Relaxed structures from a DFT study of interstitial Pt inside the layer in free-standing monolayer 1T-PtS2

They can include metastable forms and reference structures, such as a clean host or a free molecule. Learned potentials proposed many of the starting structures, and made any amorphous part.

A slab (Pt26S50, charge +1, net moment 3 μB), relaxed in HSE06:
76
Lattice="17.6268 0 0 -8.8134 15.2653 0 0 0 18" pbc="T T F"
S 15.655 1.177 7.575
S 8.848 12.968 7.576
Pt 8.81 15.263 7.61
S 1.973 1.138 7.657
S 14.043 4.098 7.691
S 12.315 7.11 7.707
S 10.571 10.113 7.691
S 12.354 0.984 7.82
S 6.997 4.04 7.844
S 10.527 4.039 7.761
S 0.015 4.1 7.789
S -1.743 7.146 7.768
S 1.775 7.143 7.847
S 8.762 7.097 7.761
S -3.496 10.183 7.769
S 0.033 10.196 7.836
S 7.03 10.207 7.821
S -5.255 13.228 7.791
S -1.74 13.231 7.848
S 5.253 0.992 7.885
S 8.806 0.985 7.856
S 3.487 4.055 7.883
S 5.257 7.134 7.856
S 3.543 10.205 7.865
S 1.796 13.231 7.865
S 5.34 13.26 7.852
Pt 15.809 3.124 8.946
Pt 14.08 6.123 8.946
Pt 12.343 9.131 8.946
Pt 10.611 12.128 8.948
Pt 14.161 0.046 9.044
Pt 8.793 3.041 9.043
Pt 12.316 3.063 8.974
Pt -0.007 6.128 9.033
Pt 7.03 6.095 9.043
Pt 10.553 6.093 8.956
Pt 8.811 9.135 8.975
Pt -1.752 9.165 9.018
Pt -3.51 12.194 9.034
Pt 7.121 12.242 9.044
Pt 10.598 0.002 9.076
Pt 1.713 3.049 9.09
Pt 5.257 3.035 9.1
Pt 3.511 6.108 9.089
Pt 1.78 9.176 9.075
Pt 5.301 9.177 9.076
Pt 0.024 12.218 9.075
Pt 3.57 12.238 9.085
Pt -5.317 15.224 9.094
Pt -1.769 15.252 9.09
Pt 0.254 0.142 10.245
S 14.093 2.105 10.214
S -1.814 5.123 10.202
S 8.816 5.09 10.234
S 12.323 5.102 10.17
S -3.537 8.134 10.198
S 10.58 8.121 10.17
S -5.283 11.131 10.203
S 8.869 11.152 10.215
S 3.479 2.01 10.335
S 7.042 2.032 10.306
S 10.585 2.061 10.257
S 1.725 5.091 10.298
S 5.281 5.083 10.305
S -0.007 8.15 10.269
S 7.078 8.136 10.257
S 3.539 8.151 10.305
S -1.758 11.183 10.269
S 1.797 11.214 10.302
S 5.357 11.235 10.299
S -3.542 14.213 10.3
S 0.015 14.255 10.305
S 3.595 14.287 10.299
S -0.2 2.346 10.418
S -6.879 13.914 10.425
S 7.094 14.274 10.376

A slab (Pt26S50), relaxed in HSE06:
76
Lattice="17.6268 0 0 -8.8134 15.2653 0 0 0 18" pbc="T T F"
S 15.7 1.363 7.542
S 9.03 12.915 7.541
Pt 8.547 15.112 7.612
S 1.704 0.984 7.673
S 10.524 4.055 7.749
S 14.039 4.149 7.728
S 8.774 7.086 7.748
S 12.316 7.11 7.745
S 10.613 10.083 7.727
S 5.396 13.292 7.746
S 5.194 0.968 7.815
S 8.794 0.996 7.783
S 12.365 1.028 7.757
S 3.437 4.015 7.813
S 6.974 4.026 7.797
S -0.038 4.122 7.8
S 1.758 7.138 7.792
S 5.261 7.118 7.782
S -1.758 7.154 7.799
S -3.497 10.166 7.8
S 0.028 10.194 7.788
S 3.562 10.205 7.764
S 7.073 10.194 7.756
S -5.262 13.173 7.801
S -1.754 13.219 7.793
S 1.806 13.248 7.764
Pt 10.606 0.014 8.988
Pt 14.206 0.083 8.954
Pt 1.64 3.006 9.042
Pt 5.211 3.009 9.033
Pt 8.773 3.035 8.997
Pt 12.311 3.075 8.964
Pt -1.835 3.18 9
Pt -3.548 6.146 9
Pt -0.005 6.142 9.034
Pt 3.499 6.088 9.009
Pt 7.015 6.08 8.996
Pt 10.546 6.089 8.971
Pt -5.265 9.12 8.999
Pt 8.819 9.124 8.964
Pt -1.732 9.177 9.028
Pt 1.799 9.186 9.001
Pt 5.315 9.178 8.987
Pt -6.977 12.085 8.999
Pt -3.497 12.19 9.035
Pt 0.041 12.231 9.002
Pt 3.603 12.257 8.964
Pt 7.175 12.26 8.953
Pt -5.392 15.183 9.045
Pt -1.792 15.252 9.011
S 7.008 2.018 10.234
S 10.567 2.046 10.206
S 14.076 2.093 10.198
S 1.742 5.071 10.24
S 5.252 5.061 10.233
S 8.786 5.072 10.21
S 12.311 5.099 10.199
S 3.554 8.148 10.215
S 7.056 8.128 10.205
S 10.572 8.112 10.199
S 0.041 8.18 10.249
S 8.85 11.144 10.198
S 1.84 11.239 10.201
S 5.378 11.251 10.183
S -3.551 14.238 10.243
S 0.02 14.269 10.216
S 3.62 14.297 10.183
S 3.418 1.975 10.251
S -1.798 5.183 10.271
S -3.502 8.155 10.254
S -5.225 11.116 10.272
S -1.709 11.211 10.25
S 7.111 14.282 10.324
Pt 0.269 0.152 10.389
S -0.214 2.349 10.456
S -6.886 13.901 10.459

A slab (Pt26S50, net moment 2 μB), relaxed in HSE06:
76
Lattice="17.6268 0 0 -8.8134 15.2653 0 0 0 18" pbc="T T F"
S 1.732 1 7.647
S 15.712 1.357 7.574
S 9.031 12.929 7.576
S 5.218 0.984 7.736
S 8.796 1.009 7.721
S 12.35 1.052 7.703
S 3.462 4.027 7.736
S 6.998 4.04 7.736
S 10.541 4.069 7.726
S 14.047 4.148 7.733
S 1.749 7.134 7.747
S 5.271 7.113 7.722
S 8.795 7.094 7.726
S 10.616 10.091 7.733
S 3.55 10.193 7.705
S 7.086 10.169 7.704
S -1.761 13.213 7.747
S 1.789 13.243 7.705
S 5.365 13.274 7.686
S -0.049 4.126 7.777
S 12.326 7.116 7.75
S -1.765 7.151 7.791
S -3.503 10.161 7.791
S 0.014 10.185 7.751
S -5.265 13.16 7.777
Pt 8.578 15.13 7.761
Pt 10.594 0.014 8.929
Pt 14.162 0.06 8.911
Pt 8.78 3.041 8.95
Pt 12.313 3.075 8.95
Pt 3.506 6.089 8.95
Pt 8.82 9.126 8.95
Pt 5.309 9.167 8.929
Pt 3.58 12.243 8.908
Pt 7.133 12.234 8.911
Pt -1.787 15.257 8.95
Pt 1.67 3.026 8.98
Pt 5.23 3.019 8.962
Pt -1.827 3.179 9.011
Pt -3.543 6.144 9.003
Pt -0.002 6.142 9.011
Pt 7.023 6.083 8.95
Pt 10.554 6.093 8.962
Pt -5.264 9.125 9.003
Pt -1.734 9.175 9.013
Pt 1.792 9.18 8.956
Pt -6.974 12.094 9.011
Pt -3.495 12.192 9.011
Pt 0.033 12.228 8.955
Pt -5.358 15.198 8.98
S 5.351 11.231 10.125
S 3.589 14.284 10.124
S 3.443 1.988 10.18
S 7.013 2.022 10.173
S 10.559 2.036 10.166
S 14.069 2.069 10.185
S 1.762 5.071 10.191
S 5.257 5.062 10.173
S 8.782 5.07 10.178
S 12.312 5.095 10.2
S 3.552 8.143 10.162
S 7.042 8.126 10.166
S 10.569 8.115 10.2
S 0.048 8.18 10.224
S 8.827 11.15 10.185
S -1.706 11.217 10.224
S 1.829 11.233 10.155
S -3.54 14.255 10.191
S 0.015 14.27 10.161
S -1.784 5.182 10.269
S -3.497 8.158 10.253
S -5.217 11.13 10.269
S 6.981 14.207 10.276
Pt 0.198 0.115 10.361
S -0.135 2.37 10.426
S -6.828 13.964 10.425

A slab (Pt26S50, net moment 4 μB), relaxed in HSE06:
76
Lattice="17.6268 0 0 -8.8134 15.2653 0 0 0 18" pbc="T T F"
S 1.961 1.132 7.635
S 15.657 1.173 7.589
S 8.845 12.973 7.588
S 10.544 4.057 7.75
S 14.054 4.092 7.704
S 8.785 7.103 7.75
S 12.319 7.112 7.718
S 10.571 10.125 7.704
Pt 8.802 15.259 7.716
S 5.279 1.013 7.805
S 8.806 1.006 7.792
S 12.326 1.015 7.761
S 0.002 4.093 7.774
S 3.517 4.065 7.805
S 7.023 4.055 7.794
S -1.756 7.135 7.754
S 1.766 7.133 7.791
S 5.275 7.123 7.792
S -3.512 10.177 7.754
S 0.014 10.185 7.781
S 3.533 10.187 7.792
S 7.042 10.168 7.761
S -5.268 13.221 7.773
S -1.753 13.229 7.791
S 1.775 13.231 7.792
S 5.31 13.243 7.784
Pt 10.583 0.001 9.012
Pt 14.12 0.023 8.989
Pt 5.271 3.043 9.034
Pt 8.8 3.046 9.005
Pt 1.734 3.066 9.034
Pt 12.322 3.059 8.966
Pt 15.83 3.101 8.964
Pt -0.007 6.122 9.004
Pt 3.518 6.108 9.024
Pt 7.038 6.098 9.005
Pt 10.561 6.097 8.962
Pt 14.086 6.116 8.953
Pt 8.81 9.141 8.966
Pt 12.34 9.141 8.953
Pt -1.758 9.162 8.99
Pt 1.77 9.168 9.014
Pt 5.292 9.165 9.012
Pt -3.515 12.198 9.003
Pt 0.012 12.214 9.014
Pt 3.545 12.224 9.013
Pt 7.08 12.217 8.988
Pt 10.6 12.159 8.963
Pt -5.291 15.234 9.033
Pt -1.765 15.258 9.023
S 7.045 2.028 10.249
S 10.578 2.043 10.221
S 14.09 2.067 10.195
S -1.796 5.119 10.202
S 1.745 5.101 10.245
S 5.279 5.087 10.249
S 8.812 5.087 10.216
S 12.33 5.096 10.18
S -3.53 8.139 10.196
S 3.528 8.149 10.245
S 7.059 8.139 10.221
S 10.578 8.13 10.18
S -0.003 8.152 10.23
S -5.279 11.15 10.201
S -1.755 11.186 10.23
S 1.78 11.205 10.238
S 5.318 11.212 10.23
S 8.835 11.169 10.195
S -3.523 14.226 10.245
S 0.008 14.246 10.245
S 3.555 14.264 10.231
Pt 0.179 0.104 10.348
S 3.495 2.018 10.259
S 6.97 14.201 10.33
S -0.106 2.367 10.412
S -6.817 13.991 10.411

A slab (Pt26S50), relaxed in HSE06:
76
Lattice="17.6268 0 0 -8.8134 15.2653 0 0 0 18" pbc="T T F"
S 15.703 1.364 7.542
S 9.033 12.918 7.542
Pt 8.549 15.113 7.619
S 1.706 0.985 7.67
S 10.524 4.055 7.745
S 14.041 4.149 7.727
S 8.774 7.087 7.745
S 12.317 7.111 7.743
S 10.613 10.086 7.727
S 5.395 13.292 7.741
S 5.195 0.968 7.811
S 8.794 0.996 7.78
S 12.364 1.028 7.753
S 3.436 4.015 7.812
S 6.974 4.026 7.793
S -0.038 4.122 7.8
S 1.757 7.137 7.791
S 5.26 7.118 7.78
S -1.758 7.154 7.799
S -3.497 10.166 7.799
S 0.028 10.193 7.787
S 3.562 10.205 7.761
S 7.072 10.194 7.753
S -5.263 13.172 7.8
S -1.754 13.219 7.791
S 1.805 13.248 7.761
Pt 14.205 0.083 8.949
Pt 7.175 12.26 8.95
Pt 10.606 0.014 8.985
Pt 1.64 3.005 9.041
Pt 5.211 3.009 9.03
Pt 8.773 3.035 8.993
Pt 12.311 3.075 8.962
Pt -1.835 3.18 9.001
Pt -3.548 6.146 8.998
Pt -0.005 6.142 9.034
Pt 3.499 6.088 9.008
Pt 7.015 6.08 8.993
Pt 10.546 6.089 8.968
Pt -5.265 9.12 8.998
Pt 8.819 9.124 8.962
Pt -1.732 9.177 9.027
Pt 1.799 9.186 9
Pt 5.315 9.178 8.985
Pt -6.977 12.086 9.001
Pt -3.497 12.19 9.034
Pt 0.041 12.23 9
Pt 3.603 12.257 8.961
Pt -5.391 15.183 9.041
Pt -1.792 15.252 9.008
S 3.419 1.974 10.248
S 7.008 2.018 10.231
S 10.567 2.047 10.202
S 14.075 2.091 10.196
S 1.742 5.071 10.24
S 5.252 5.06 10.231
S 8.785 5.072 10.207
S 12.31 5.099 10.197
S 3.554 8.148 10.213
S 7.056 8.128 10.202
S 10.571 8.112 10.197
S 0.041 8.18 10.249
S 8.849 11.144 10.197
S -1.709 11.211 10.249
S 1.841 11.24 10.199
S 5.378 11.252 10.18
S -3.551 14.239 10.24
S 0.02 14.269 10.213
S 3.62 14.297 10.18
S -1.799 5.183 10.272
S -3.502 8.155 10.252
S -5.224 11.116 10.272
S 7.111 14.282 10.32
Pt 0.267 0.154 10.396
S -0.214 2.351 10.458
S -6.885 13.905 10.458

A slab (Pt26S50, charge +2, net moment 2 μB), relaxed in HSE06:
76
Lattice="17.6268 0 0 -8.8134 15.2653 0 0 0 18" pbc="T T F"
S 15.699 1.335 7.532
S 9.006 12.928 7.534
S 1.757 1.014 7.656
S 10.536 4.055 7.732
S 14.063 4.13 7.724
S 8.78 7.097 7.732
S 12.334 7.121 7.744
S 10.608 10.114 7.725
S 5.369 13.276 7.732
Pt 8.618 15.153 7.698
S 5.196 0.966 7.824
S 8.794 0.985 7.783
S 12.365 1.014 7.75
S 3.436 4.018 7.822
S 6.978 4.028 7.781
S -0.022 4.116 7.796
S 1.752 7.14 7.807
S 5.251 7.123 7.781
S -1.747 7.152 7.808
S -3.493 10.177 7.809
S 0.024 10.191 7.812
S 3.545 10.202 7.776
S 7.061 10.202 7.75
S -5.26 13.188 7.799
S -1.754 13.212 7.809
S 1.794 13.234 7.777
Pt 14.178 0.071 8.945
Pt 7.15 12.243 8.946
Pt 10.598 0.012 8.988
Pt 5.228 3.019 9.031
Pt 8.78 3.039 8.981
Pt -1.818 3.149 8.998
Pt 12.314 3.071 8.952
Pt -3.541 6.134 8.996
Pt -0.002 6.137 9.047
Pt 3.506 6.095 9.017
Pt 7.022 6.084 8.98
Pt 10.553 6.092 8.955
Pt -5.272 9.131 8.996
Pt 8.817 9.128 8.952
Pt -1.738 9.173 9.041
Pt 1.793 9.182 9.023
Pt 5.309 9.172 8.988
Pt -6.995 12.116 9
Pt -3.499 12.194 9.049
Pt 0.035 12.227 9.024
Pt 3.588 12.249 8.976
Pt -1.782 15.254 9.02
Pt 1.667 3.024 9.057
Pt -5.362 15.197 9.061
S 7.022 2.032 10.231
S 10.57 2.055 10.196
S 14.075 2.081 10.203
S 5.271 5.066 10.229
S 8.793 5.076 10.189
S 12.309 5.091 10.186
S -3.52 8.144 10.249
S 3.563 8.144 10.224
S 7.064 8.126 10.195
S 10.563 8.114 10.187
S 8.839 11.148 10.204
S 1.837 11.237 10.225
S 5.383 11.25 10.182
S 0.021 14.279 10.225
S 3.621 14.302 10.182
Pt 0.214 0.121 10.305
S 3.447 1.992 10.276
S 1.752 5.065 10.252
S -1.797 5.152 10.267
S 0.032 8.168 10.267
S -5.251 11.132 10.269
S -1.723 11.209 10.268
S -3.551 14.25 10.255
S 7.07 14.259 10.34
S -0.192 2.345 10.463
S -6.88 13.924 10.468

A slab (Pt26S50, charge -1, net moment 3 μB), relaxed in r2SCAN+rVV10:
76
Lattice="17.6178 0 0 -8.8089 15.2574 0 0 0 18" pbc="T T F"
S 15.659 1.284 7.574
S 8.942 12.919 7.574
S 12.323 1.042 7.733
S 1.832 1.058 7.672
S 10.531 4.064 7.744
S 14.029 4.133 7.716
S 8.785 7.088 7.744
S 12.31 7.107 7.734
S 10.594 10.083 7.716
S 0.018 10.182 7.747
S 3.55 10.184 7.736
S 7.064 10.151 7.733
S 1.785 13.24 7.736
S 5.351 13.261 7.74
Pt 8.632 15.155 7.69
S 5.252 1.004 7.78
S 8.795 1.017 7.757
S 3.496 4.047 7.78
S 7.008 4.046 7.775
S -0.022 4.109 7.774
S -1.763 7.139 7.762
S 1.766 7.127 7.759
S 5.278 7.109 7.757
S -3.508 10.161 7.762
S -5.262 13.184 7.775
S -1.753 13.224 7.759
Pt 10.584 0.009 8.989
Pt 14.135 0.048 8.974
Pt 1.702 3.042 9.026
Pt 5.248 3.03 9.029
Pt 8.785 3.042 9.009
Pt 12.309 3.07 8.981
Pt -1.817 3.15 8.999
Pt -3.54 6.134 9
Pt -0.002 6.134 9.018
Pt 3.512 6.098 9.01
Pt 7.027 6.087 9.009
Pt 10.552 6.092 8.991
Pt -5.267 9.125 9
Pt 8.813 9.125 8.981
Pt -1.741 9.167 9.009
Pt 1.784 9.173 8.99
Pt 5.3 9.161 8.99
Pt -6.989 12.109 9
Pt -3.498 12.189 9.019
Pt 0.027 12.217 8.991
Pt 3.563 12.229 8.97
Pt 7.109 12.217 8.974
Pt -5.324 15.211 9.026
Pt -1.772 15.25 9.01
S 10.565 2.035 10.24
S 14.073 2.075 10.225
S 12.319 5.098 10.237
S 7.045 8.132 10.24
S 10.575 8.12 10.237
S 3.533 8.15 10.242
S 1.803 11.213 10.224
S 5.316 11.213 10.22
S 8.833 11.15 10.225
S 0.016 14.242 10.242
S 3.559 14.255 10.219
Pt 0.179 0.104 10.31
S 3.461 1.999 10.26
S 7.026 2.019 10.263
S 1.748 5.108 10.266
S 5.261 5.076 10.263
S 8.793 5.077 10.252
S -1.782 5.176 10.283
S -3.498 8.152 10.265
S 0.027 8.171 10.255
S -5.218 11.126 10.284
S -1.719 11.195 10.255
S -3.512 14.217 10.266
S 6.979 14.201 10.328
S -0.13 2.34 10.426
S -6.848 13.975 10.426

A slab (Pt26S50, charge -1, net moment 3 μB), relaxed in HSE06:
76
Lattice="17.6268 0 0 -8.8134 15.2653 0 0 0 18" pbc="T T F"
S 15.655 1.292 7.592
S 8.947 12.911 7.591
S 1.834 1.059 7.701
S 14.037 4.134 7.738
S 10.599 10.089 7.737
Pt 8.629 15.158 7.693
S 5.253 1.003 7.802
S 8.799 1.017 7.779
S 12.329 1.042 7.754
S 3.495 4.048 7.801
S 7.011 4.048 7.797
S -0.023 4.112 7.797
S 10.534 4.066 7.765
S -1.766 7.143 7.783
S 1.766 7.131 7.78
S 5.28 7.112 7.778
S 8.788 7.09 7.765
S 12.315 7.11 7.754
S -3.511 10.165 7.783
S 0.017 10.187 7.768
S 3.551 10.188 7.758
S 7.067 10.156 7.754
S -5.264 13.19 7.797
S -1.755 13.229 7.781
S 1.785 13.246 7.758
S 5.349 13.265 7.759
Pt 10.588 0.009 8.99
Pt 14.136 0.049 8.97
Pt 1.703 3.048 9.03
Pt 5.249 3.031 9.03
Pt 8.788 3.044 9.009
Pt 12.314 3.072 8.981
Pt -1.821 3.155 9
Pt -3.543 6.137 9
Pt -0.003 6.137 9.019
Pt 3.513 6.101 9.01
Pt 7.03 6.089 9.009
Pt 10.557 6.095 8.991
Pt -5.27 9.129 9
Pt 8.818 9.128 8.98
Pt -1.742 9.171 9.009
Pt 1.784 9.177 8.991
Pt 5.302 9.165 8.99
Pt -6.991 12.11 9
Pt -3.5 12.194 9.02
Pt 0.026 12.222 8.991
Pt 3.565 12.235 8.971
Pt 7.111 12.218 8.97
Pt -5.322 15.216 9.03
Pt -1.774 15.257 9.01
S 3.465 2.001 10.241
S 7.029 2.02 10.243
S 10.569 2.037 10.22
S 14.078 2.076 10.203
S 1.747 5.11 10.246
S 5.264 5.078 10.243
S 8.797 5.079 10.232
S 12.325 5.101 10.217
S 7.048 8.135 10.22
S 10.58 8.123 10.217
S -3.5 8.156 10.246
S 0.026 8.176 10.235
S 3.534 8.154 10.222
S -1.72 11.2 10.236
S 1.803 11.218 10.203
S 5.319 11.218 10.199
S 8.837 11.154 10.202
S -3.515 14.224 10.246
S 0.015 14.249 10.222
S 3.561 14.262 10.199
Pt 0.186 0.107 10.307
S -1.785 5.177 10.262
S -5.222 11.131 10.263
S 6.98 14.207 10.3
S -0.132 2.354 10.409
S -6.841 13.973 10.409

A slab (Pt26S50, charge -1, net moment 1 μB), relaxed in HSE06:
76
Lattice="17.6268 0 0 -8.8134 15.2653 0 0 0 18" pbc="T T F"
S 15.671 1.296 7.597
S 8.958 12.923 7.597
S 12.334 1.047 7.749
S 1.847 1.066 7.66
S 14.039 4.135 7.741
S 10.6 10.09 7.741
S 3.552 10.189 7.75
S 7.073 10.158 7.749
S 1.786 13.247 7.75
Pt 8.609 15.147 7.67
S 5.249 1 7.785
S 8.8 1.018 7.769
S 3.491 4.046 7.785
S 7.012 4.048 7.788
S -0.027 4.112 7.789
S 10.537 4.068 7.764
S -1.766 7.143 7.784
S 1.765 7.13 7.772
S 5.282 7.112 7.77
S 8.791 7.092 7.764
S 12.317 7.111 7.759
S -3.51 10.164 7.783
S 0.016 10.186 7.763
S -5.266 13.186 7.789
S -1.756 13.228 7.772
S 5.354 13.268 7.756
Pt 10.59 0.01 8.982
Pt 14.143 0.05 8.97
Pt 1.699 3.038 9.011
Pt 5.246 3.029 9.014
Pt 8.788 3.044 9.002
Pt 12.316 3.073 8.981
Pt -1.819 3.158 9.002
Pt -3.541 6.137 9.003
Pt -0.002 6.135 9.015
Pt 3.512 6.097 8.998
Pt 7.03 6.089 9.002
Pt 10.558 6.095 8.992
Pt -5.269 9.13 9.003
Pt 8.819 9.13 8.982
Pt -1.741 9.172 9.008
Pt 1.786 9.176 8.983
Pt 5.303 9.166 8.982
Pt -6.988 12.111 9.002
Pt -3.501 12.196 9.015
Pt 0.026 12.224 8.983
Pt 3.567 12.236 8.963
Pt 7.115 12.223 8.97
Pt -5.332 15.218 9.011
Pt -1.777 15.258 8.998
S 3.46 1.997 10.221
S 7.024 2.02 10.229
S 10.568 2.036 10.215
S 14.08 2.076 10.205
S 1.749 5.098 10.233
S 5.261 5.073 10.229
S 8.795 5.078 10.228
S 12.325 5.101 10.22
S 7.047 8.134 10.215
S 10.58 8.123 10.22
S -3.498 8.157 10.248
S 0.03 8.175 10.231
S 3.535 8.152 10.212
S -1.719 11.203 10.231
S 1.805 11.219 10.194
S 5.32 11.219 10.192
S 8.838 11.156 10.205
S -3.523 14.231 10.233
S 0.014 14.251 10.212
S 3.563 14.263 10.192
Pt 0.152 0.088 10.319
S -1.78 5.174 10.262
S -5.223 11.137 10.262
S 6.967 14.2 10.314
S -0.125 2.344 10.403
S -6.845 13.984 10.403

A slab (Pt26S50, charge -2), relaxed in r2SCAN+rVV10:
76
Lattice="17.6178 0 0 -8.8089 15.2574 0 0 0 18" pbc="T T F"
S 1.939 1.261 7.535
S 8.687 12.953 7.538
Pt -8.669 15.18 7.524
S 15.792 1.054 7.641
S 5.292 1.048 7.723
S 3.575 4.114 7.726
S 5.311 7.107 7.744
S 7.035 10.108 7.727
S -3.554 10.183 7.725
S -0.014 10.181 7.732
S 10.548 10.154 7.725
S -1.786 13.245 7.725
S -5.363 13.269 7.726
S 8.827 1.025 7.757
S 12.378 1.008 7.779
S 10.608 4.049 7.786
S 14.126 4.036 7.779
S 0.016 4.086 7.773
S 7.084 4.066 7.759
S -1.766 7.117 7.753
S 1.767 7.129 7.754
S 8.831 7.093 7.759
S 12.336 7.103 7.758
S 3.519 10.164 7.755
S 1.763 13.23 7.754
S 5.278 13.203 7.774
Pt 3.448 0.039 8.968
Pt 7.028 0.01 8.983
Pt -1.689 3.003 9.021
Pt 8.833 3.043 9.019
Pt 12.377 3.027 9.035
Pt 1.799 3.117 8.999
Pt 5.298 3.063 8.987
Pt -3.506 6.09 9.01
Pt 0.003 6.119 9.01
Pt 3.536 6.126 9.001
Pt 7.065 6.095 9.005
Pt 10.592 6.089 9.019
Pt 5.273 9.135 9.002
Pt 8.807 9.141 8.988
Pt -1.783 9.171 8.976
Pt 1.744 9.166 8.995
Pt 12.316 9.169 8.983
Pt 7.01 12.144 9
Pt -3.568 12.233 8.956
Pt -0.024 12.218 8.976
Pt 3.512 12.198 9.011
Pt 10.5 12.256 8.969
Pt 5.363 15.22 9.022
Pt 1.782 15.251 9.01
S 7.047 2.029 10.241
S 3.531 2.054 10.222
S 5.29 5.095 10.246
S 7.043 8.131 10.247
S 10.577 8.143 10.242
S -3.527 8.156 10.236
S -0.023 8.167 10.239
S -5.318 11.225 10.211
S -1.8 11.212 10.208
S 1.725 11.196 10.239
S 8.797 11.176 10.223
S -0.017 14.236 10.236
S -3.569 14.253 10.21
S 10.597 2.015 10.268
S 14.173 1.99 10.263
S -1.74 5.103 10.268
S 8.825 5.078 10.265
S 12.364 5.075 10.268
S 1.774 5.151 10.273
S 3.498 8.153 10.259
S 5.236 11.148 10.274
S 3.519 14.215 10.269
S -6.975 14.202 10.353
Pt 17.488 0.075 10.476
S 0.117 2.303 10.458
S 6.871 14.007 10.461

A slab (Pt26S50, charge -2), relaxed in r2SCAN+rVV10:
76
Lattice="17.6178 0 0 -8.8089 15.2574 0 0 0 18" pbc="T T F"
S 15.682 1.256 7.541
S 8.929 12.952 7.539
Pt 8.675 15.18 7.523
S 1.828 1.056 7.641
S 12.329 1.045 7.729
S 14.045 4.112 7.727
S 12.308 7.105 7.742
S 10.584 10.106 7.726
S 0.016 10.181 7.733
S 3.555 10.184 7.729
S 7.07 10.155 7.728
S 1.788 13.245 7.729
S 5.365 13.27 7.733
S 5.24 1.007 7.781
S 8.793 1.023 7.76
S 3.492 4.035 7.781
S 7.01 4.047 7.787
S -0.014 4.085 7.774
S 10.535 4.064 7.759
S -1.766 7.129 7.754
S 1.767 7.117 7.755
S 5.282 7.103 7.759
S 8.787 7.091 7.759
S -3.518 10.164 7.754
S -5.278 13.202 7.773
S -1.762 13.229 7.755
Pt 10.591 0.009 8.987
Pt 14.173 0.039 8.976
Pt 1.69 3.003 9.023
Pt 5.241 3.026 9.037
Pt 8.785 3.041 9.02
Pt -1.798 3.116 9.001
Pt 12.321 3.062 8.988
Pt -3.535 6.125 9
Pt -0.002 6.119 9.011
Pt 3.507 6.09 9.011
Pt 7.026 6.088 9.02
Pt 10.554 6.093 9.004
Pt -5.272 9.133 8.999
Pt 8.812 9.14 8.988
Pt -1.743 9.165 8.995
Pt 1.784 9.171 8.978
Pt 5.303 9.168 8.986
Pt -7.009 12.142 8.999
Pt -3.511 12.197 9.011
Pt 0.025 12.217 8.978
Pt 3.569 12.232 8.961
Pt 7.12 12.255 8.974
Pt -5.363 15.22 9.022
Pt -1.781 15.25 9.011
S 10.572 2.029 10.244
S 14.088 2.056 10.226
S 12.328 5.094 10.245
S 7.043 8.141 10.243
S 10.576 8.13 10.245
S 0.024 8.167 10.24
S 3.528 8.155 10.238
S -1.724 11.195 10.24
S 1.8 11.211 10.211
S 5.318 11.223 10.216
S 8.824 11.173 10.225
S 0.017 14.235 10.239
S 3.57 14.251 10.217
S 3.445 1.989 10.265
S 7.022 2.014 10.269
S 1.741 5.103 10.27
S 5.255 5.075 10.269
S 8.794 5.077 10.265
S -1.773 5.152 10.273
S -3.497 8.153 10.258
S -5.234 11.146 10.273
S -3.519 14.214 10.269
S 6.981 14.202 10.358
Pt 0.134 0.077 10.477
S -0.117 2.305 10.46
S -6.871 14.003 10.459

A slab (Pt26S50, charge -2), relaxed in r2SCAN+rVV10:
76
Lattice="17.6178 0 0 -8.8089 15.2574 0 0 0 18" pbc="T T F"
S 1.796 1.038 7.441
S 5.352 13.263 7.444
S 12.26 1.103 7.498
S 15.743 1.346 7.456
S 7.084 10.067 7.498
S 3.546 10.16 7.494
S 9.037 12.962 7.456
S 1.762 13.25 7.494
S 5.242 1.005 7.573
S 8.776 1.033 7.551
S 3.491 4.039 7.573
S 7.023 4.056 7.571
S 10.53 4.093 7.584
S 14.052 4.148 7.607
S -1.767 7.137 7.647
S 1.748 7.112 7.58
S 5.282 7.085 7.551
S 8.809 7.074 7.584
S 12.318 7.113 7.618
S 10.617 10.097 7.607
S -3.513 10.16 7.647
S 0.002 10.174 7.565
S -1.777 13.217 7.58
S -0.048 4.11 7.666
S -5.275 13.162 7.666
Pt 8.622 15.151 7.916
Pt 14.101 0.09 8.676
Pt 3.569 12.233 8.697
Pt 7.128 12.169 8.676
Pt 10.568 0.016 8.764
Pt 1.695 3.033 8.849
Pt 5.241 3.027 8.823
Pt 8.777 3.047 8.822
Pt 12.308 3.077 8.822
Pt 3.511 6.087 8.81
Pt 7.026 6.079 8.822
Pt 5.297 9.145 8.764
Pt 8.818 9.121 8.822
Pt 1.788 9.172 8.787
Pt 0.028 12.221 8.787
Pt -5.335 15.21 8.849
Pt -1.782 15.256 8.81
Pt -1.803 3.147 8.932
Pt -3.532 6.14 8.894
Pt 0.002 6.134 8.889
Pt 10.556 6.096 8.859
Pt -5.259 9.13 8.894
Pt -1.734 9.172 8.874
Pt -6.986 12.124 8.931
Pt -3.496 12.194 8.889
S 7.25 14.358 9.647
S 5.318 11.228 9.94
S 3.573 14.25 9.94
S 10.551 2.023 10.048
S 7.027 8.128 10.048
S 3.536 8.154 10.033
S 1.828 11.228 9.991
S 0.02 14.245 10.033
S 3.444 1.99 10.067
S 7.016 2.02 10.062
S 14.05 2.034 10.051
S 1.778 5.097 10.091
S 5.256 5.068 10.062
S 8.779 5.069 10.086
S 12.32 5.092 10.115
S 10.568 8.125 10.115
S 0.055 8.192 10.102
S -1.688 11.211 10.102
S 8.786 11.152 10.051
S -3.506 14.25 10.091
S -1.772 5.209 10.199
S -3.483 8.162 10.156
S -5.184 11.12 10.199
S -0.044 2.413 10.406
S -6.742 14.014 10.406
Pt 0.402 0.234 10.559
